Relaxed structures: F-43m BAs(110) on R-3c GaBO3(10-14)

2 cells of BAs(110) on 1 of GaBO3(10-14), with [001] along [1-210]; the film is strained by +4.7% and −4.4% in the plane and +0.6% along its normal. The learned potential PET-MAD placed the film on the substrate, for up to three pairs of terminations. DFT then relaxed up to 6 Å on each side of the interface, with the rest of the substrate held and the rest of the film rigid, and the same atoms of each slab alone.

The interface (28 As, 42 B, 14 Ga and 42 O atoms), relaxed in r2SCAN+rVV10:
126
Lattice="4.5717 0 0 0 7.0777 0 0 0 56" pbc="T T F"
O 3.081 0.803 7.338
O 1.488 4.344 7.338
O 0.962 1.718 8.004
B 2.36 1.702 8.03
B 2.212 5.242 8.03
O 3.609 5.258 8.003
Ga 0.082 3.519 8.241
Ga 4.489 7.059 8.243
O 3.015 2.639 8.873
O 1.558 6.179 8.874
O 3.868 0.252 10.047
O 0.704 3.792 10.046
O 1.369 1.162 10.757
B 4.568 1.159 10.808
Ga 2.308 2.919 10.757
B 0.002 4.697 10.806
O 3.201 4.701 10.756
Ga 2.261 6.457 10.756
O 3.88 2.055 11.584
O 0.689 5.594 11.582
O 1.597 3.223 12.626
O 2.975 6.762 12.626
O 0.908 0.574 13.421
B 2.286 0.574 13.421
Ga 0 2.343 13.421
B 2.286 4.113 13.421
O 3.664 4.113 13.421
Ga 0 5.882 13.421
O 2.975 1.464 14.216
O 1.597 5.003 14.216
O 0.689 2.637 15.263
O 3.883 6.176 15.263
Ga 2.286 1.757 16.058
B 0 3.527 16.058
O 3.194 3.527 16.058
Ga 2.286 5.296 16.058
B 0 7.066 16.058
O 1.378 7.066 16.058
O 3.883 0.878 16.853
O 0.689 4.417 16.853
O 1.597 2.051 17.901
O 2.975 5.59 17.901
Ga 0 1.172 18.695
B 2.286 2.941 18.695
O 3.664 2.941 18.695
Ga 0 4.71 18.695
O 0.908 6.48 18.695
B 2.286 6.48 18.695
O 2.975 0.292 19.49
O 1.597 3.831 19.49
O 0.683 1.457 20.568
O 3.885 4.993 20.553
Ga 2.308 0.593 21.325
O 3.181 2.375 21.292
B 4.561 2.36 21.348
Ga 2.252 4.128 21.325
B 0.008 5.889 21.33
O 1.385 5.913 21.292
O 3.886 6.769 22.133
O 0.679 3.238 22.152
O 2.841 4.389 23.228
O 1.748 0.779 23.278
O 3.825 1.777 23.716
O 0.75 5.31 23.766
Ga 0.1 0.046 23.921
Ga 4.393 3.599 23.982
B 2.527 1.557 24.098
B 2.05 5.073 24.111
O 2.179 2.112 25.258
O 2.496 5.4 25.346
As 0.339 0.124 26.388
B 1.398 1.944 26.438
As 0.298 3.7 26.43
B 1.526 5.448 26.442
B 3.712 0.141 28.091
As 2.587 1.914 28.132
B 3.692 3.696 28.114
As 2.592 5.458 28.175
As 0.306 0.152 29.809
B 1.435 1.915 29.824
As 0.306 3.684 29.812
B 1.423 5.46 29.838
B 3.715 0.148 31.521
As 2.588 1.918 31.521
B 3.715 3.687 31.521
As 2.588 5.457 31.521
As 0.303 0.149 33.22
B 1.429 1.918 33.221
As 0.303 3.687 33.22
B 1.429 5.456 33.221
B 3.715 0.148 34.921
As 2.588 1.918 34.92
B 3.715 3.687 34.921
As 2.588 5.457 34.92
As 0.303 0.149 36.62
B 1.429 1.918 36.621
As 0.303 3.687 36.62
B 1.429 5.456 36.621
B 3.715 0.148 38.32
As 2.588 1.918 38.319
B 3.715 3.687 38.32
As 2.588 5.457 38.319
As 0.303 0.149 40.019
B 1.429 1.918 40.02
As 0.303 3.687 40.019
B 1.429 5.456 40.02
B 3.715 0.148 41.72
As 2.588 1.918 41.719
B 3.715 3.687 41.72
As 2.588 5.457 41.719
As 0.303 0.149 43.419
B 1.429 1.918 43.419
As 0.303 3.687 43.419
B 1.429 5.456 43.419
B 3.709 0.149 45.105
As 2.58 1.92 45.127
B 3.709 3.688 45.105
As 2.58 5.459 45.127
As 0.313 0.15 46.825
As 0.313 3.689 46.825
B 1.428 1.918 46.851
B 1.428 5.456 46.851
B 3.443 0.153 48.199
B 3.443 3.692 48.199
As 2.484 1.921 48.704
As 2.484 5.46 48.704

The strained slab of F-43m BAs(110) alone (28 As and 28 B atoms), relaxed in r2SCAN+rVV10:
56
Lattice="4.5717 0 0 0 7.0777 0 0 0 35.84" pbc="T T F"
As 0.156 0.2 6.654
As 0.156 3.739 6.654
B 1.124 1.97 7.194
B 1.124 5.508 7.194
B 3.701 0.199 8.541
B 3.701 3.738 8.541
As 2.576 1.969 8.565
As 2.576 5.507 8.565
As 0.281 0.198 10.255
B 1.407 1.968 10.284
As 0.281 3.737 10.255
B 1.407 5.506 10.284
B 3.701 0.199 11.972
As 2.574 1.968 11.971
B 3.701 3.737 11.972
As 2.574 5.507 11.971
As 0.288 0.199 13.67
B 1.415 1.968 13.671
As 0.288 3.738 13.67
B 1.415 5.507 13.671
B 3.701 0.199 15.371
As 2.574 1.968 15.37
B 3.701 3.737 15.371
As 2.574 5.507 15.37
As 0.288 0.199 17.07
B 1.415 1.968 17.071
As 0.288 3.738 17.07
B 1.415 5.507 17.071
B 3.701 0.199 18.77
As 2.574 1.968 18.77
B 3.701 3.737 18.77
As 2.574 5.507 18.77
As 0.288 0.199 20.469
B 1.415 1.968 20.47
As 0.288 3.738 20.469
B 1.415 5.507 20.47
B 3.701 0.199 22.17
As 2.574 1.968 22.169
B 3.701 3.737 22.17
As 2.574 5.507 22.169
As 0.288 0.199 23.869
B 1.415 1.968 23.869
As 0.288 3.738 23.869
B 1.415 5.507 23.869
B 3.694 0.199 25.555
As 2.566 1.971 25.577
B 3.694 3.738 25.555
As 2.566 5.51 25.577
As 0.299 0.201 27.276
B 1.414 1.968 27.301
As 0.299 3.74 27.276
B 1.414 5.507 27.301
B 3.429 0.204 28.649
B 3.429 3.743 28.649
As 2.47 1.971 29.154
As 2.47 5.51 29.154
